Relaxed point defects in IrAsTe (P213)

Each is one defect in a periodic cell, named by the atoms that it adds and removes. Nearby atoms may have rearranged, and its site needn't be the most stable one. Unless it was free, the lattice is the bulk crystal's, which may come from another functional.

One interstitial H atom (As16HIr16Te16, charge +1), relaxed in r2SCAN+rVV10:
49
Lattice="6.1832 -6.1832 -6.1832 6.1832 6.1832 -6.1832 6.1832 -6.1832 6.1832" pbc="T T T"
Ir 9.362 0.073 -9.314
Ir 12.459 -3.167 -9.193
Te 10.05 -2.337 -8.504
Te 8.559 -5.434 -6.924
Te 14.727 -5.417 -6.929
As 6.965 -2.329 -6.929
As 13.144 -2.334 -6.922
Te 8.558 0.749 -6.909
As 7.016 3.776 -6.921
Ir 12.33 -0.075 -6.236
Ir 9.23 -3.029 -6.102
As 10.063 -6.951 -5.409
As 16.172 -6.942 -5.372
Te 11.642 -3.856 -5.418
Te 5.456 -3.848 -5.425
As 10.059 -0.771 -5.412
Te 5.452 2.323 -5.408
Te 6.95 -6.949 -3.821
Te 13.136 -6.938 -3.826
As 8.533 -3.872 -3.849
As 14.732 -3.854 -3.829
Te 6.961 -0.763 -3.83
As 8.554 2.328 -3.829
Ir 9.36 -6.116 -3.151
Ir 3.183 0.068 -3.148
Ir 9.366 0.069 -3.149
Ir 12.462 -9.334 -3.014
Ir 6.276 -3.17 -3.014
Ir 12.461 -3.171 -3.01
Te 10.048 -8.511 -2.324
As 5.451 -5.423 -2.314
As 11.634 -5.428 -2.32
Te 10.027 -2.355 -2.348
Te 3.875 -2.335 -2.33
As 5.457 0.756 -2.323
H 11.44 -1.096 -0.99
Te 8.551 -5.426 -0.738
As 6.962 -2.331 -0.746
Ir 12.328 -6.257 -0.053
Ir 6.145 -0.071 -0.055
Ir 12.285 -0.11 -0.092
Ir 9.231 -9.21 0.085
Ir 3.073 -3.029 0.089
Ir 9.231 -3.024 0.085
As 10.054 -6.946 0.769
Te 5.47 -3.852 0.759
Te 6.969 -6.954 2.35
As 8.551 -3.852 2.351
As 5.457 -5.384 3.8

One interstitial H atom (As16HIr16Te16, charge -1), loosely relaxed in r2SCAN+rVV10:
49
Lattice="6.1832 -6.1832 -6.1832 6.1832 6.1832 -6.1832 6.1832 -6.1832 6.1832" pbc="T T T"
Te 13.135 -0.802 -10.033
Te 10.026 -2.325 -8.551
Te 14.707 -5.421 -6.942
As 6.938 -2.34 -6.937
As 13.104 -2.334 -6.939
Te 8.528 0.763 -6.944
Ir 12.295 -0.068 -6.26
Ir 9.232 -2.985 -6.158
Te 11.596 -3.861 -5.427
As 10.031 -0.758 -5.431
H 7.499 -4.849 -4.891
As 8.4 -3.972 -3.981
As 14.691 -3.85 -3.857
Te 6.941 -0.774 -3.856
Te 13.113 -0.755 -3.85
As 8.522 2.33 -3.852
Te 13.116 -6.941 -3.849
Ir 9.369 -6.148 -3.156
Ir 15.529 -6.108 -3.172
Ir 9.34 0.081 -3.168
Ir 12.43 -3.155 -3.028
Ir 6.217 -3.14 -3.003
Ir 6.241 3.013 -3.03
As 5.438 -5.421 -2.353
As 5.434 0.75 -2.35
Te 10.031 -8.525 -2.341
As 11.611 -5.419 -2.342
Te 3.821 -2.327 -2.349
Te 10.022 -2.326 -2.349
Te 8.516 -5.409 -0.785
As 6.944 -2.329 -0.767
As 13.116 -2.321 -0.771
Te 2.342 0.786 -0.81
Ir 12.3 -6.255 -0.08
Ir 6.117 -0.077 -0.08
Ir 12.294 -0.077 -0.081
Ir 9.196 -9.196 0.051
Ir 3.021 -3.014 0.061
Ir 9.217 -3.016 0.062
As 10.018 -6.934 0.734
Te 11.62 -3.852 0.739
Te 5.434 -3.846 0.743
As 3.834 -0.752 0.745
As 10.034 -0.764 0.744
Te 11.567 -10.033 0.763
As 8.522 -3.85 2.316
Ir 9.345 -6.117 3.003
Ir 6.246 -3.164 3.158
As 5.422 -5.423 3.845

One interstitial H atom (As36HIr36Te36, atomic moments summing to 0.6 μB), relaxed in r2SCAN+rVV10:
109
Lattice="0 -6.1832 -12.3664 -12.3664 0 6.1832 -6.1832 12.3664 0" pbc="T T T"
As -3.863 -3.846 -10.028
Te -5.431 -0.757 -10.034
As -3.851 2.322 -10.03
Te -5.419 5.368 -9.959
Ir -3.025 0.064 -9.341
Ir -9.206 6.255 -9.339
Ir -6.12 -3.16 -9.209
Ir -6.128 2.994 -9.193
As -6.933 -5.429 -8.524
Te -8.522 -2.336 -8.529
Te -2.343 -2.336 -8.517
As -6.947 0.738 -8.51
Te -8.527 3.843 -8.517
As -6.95 6.946 -8.507
Te -9.957 -5.415 -7.002
As -11.605 -2.328 -6.951
As -5.426 -2.338 -6.942
Te -10.033 0.754 -6.939
Te -3.846 0.754 -6.936
As -11.609 3.847 -6.944
As -5.429 3.841 -6.931
Te -10.029 6.937 -6.936
Ir -12.439 -0.068 -6.257
Ir -12.436 6.112 -6.256
Ir -6.251 -0.076 -6.249
Ir -6.255 6.112 -6.248
Ir -9.34 -3.017 -6.129
Ir -3.161 -3.026 -6.114
Ir -15.522 3.162 -6.116
Ir -9.346 3.157 -6.116
Ir -3.16 3.157 -6.114
Te -13.184 -3.779 -5.417
Te -6.94 -3.848 -5.429
As -8.52 -0.761 -5.428
As -2.337 -0.761 -5.424
As -14.71 -0.749 -5.428
Te -13.122 2.335 -5.431
Te -6.944 2.328 -5.425
As -14.696 5.414 -5.423
As -8.521 5.42 -5.424
Te -6.939 8.517 -5.425
H -11.446 -5.273 -5.285
As -10.051 -3.867 -3.867
Te -11.612 -0.755 -3.851
As -10.037 2.329 -3.851
Te -11.612 5.426 -3.852
Te -5.425 -0.753 -3.846
As -3.853 2.334 -3.846
Te -5.434 5.43 -3.846
As -10.035 8.517 -3.847
Ir -9.209 0.063 -3.161
Ir -3.02 0.069 -3.151
Ir -15.386 6.237 -3.159
Ir -9.21 6.253 -3.16
Ir -12.31 -3.156 -3.018
Ir -12.302 3.022 -3.025
Ir -6.121 3.023 -3.027
Ir -12.3 9.206 -3.027
Ir -6.112 9.212 -3.023
Te -8.524 -2.344 -2.349
As -13.125 0.755 -2.334
As -6.943 0.754 -2.334
Te -14.704 3.838 -2.335
Te -8.524 3.848 -2.343
As -13.124 6.936 -2.336
As -6.945 6.944 -2.333
Te -8.517 10.031 -2.338
As -11.611 -2.334 -0.76
Te -10.033 0.759 -0.763
Te -3.845 0.763 -0.755
As -11.613 3.851 -0.762
As -5.445 3.856 -0.765
Te -16.214 6.938 -0.758
Te -10.029 6.944 -0.755
Te -3.852 6.946 -0.761
As -11.608 10.032 -0.763
As -5.41 10.034 -0.757
Ir -12.437 -0.068 -0.072
Ir -6.249 -0.069 -0.072
Ir -12.438 6.116 -0.072
Ir -6.258 6.121 -0.07
Ir -6.208 12.342 -0.027
Ir -9.348 3.162 0.058
Ir -3.191 3.174 0.059
Ir -15.524 9.341 0.058
Ir -9.34 9.347 0.068
As -8.515 -0.766 0.733
Te -13.121 8.52 0.749
Te -13.122 2.336 0.754
Te -6.945 2.336 0.752
As -14.705 5.423 0.755
As -8.522 5.425 0.754
Te -6.94 8.521 0.758
As -8.522 11.612 0.77
Te -11.608 -0.756 2.328
As -10.034 2.337 2.318
Te -11.618 5.429 2.332
As -16.217 8.516 2.328
As -10.035 8.515 2.335
Te -11.607 11.608 2.329
Ir -9.196 0.057 2.989
Ir -9.213 6.247 3.023
Ir -15.395 6.251 3.021
Ir -12.299 3.025 3.16
Ir -12.3 9.206 3.155
As -13.117 0.77 3.847
Te -14.708 3.852 3.84
As -13.127 6.94 3.848
Te -14.7 10.025 3.838
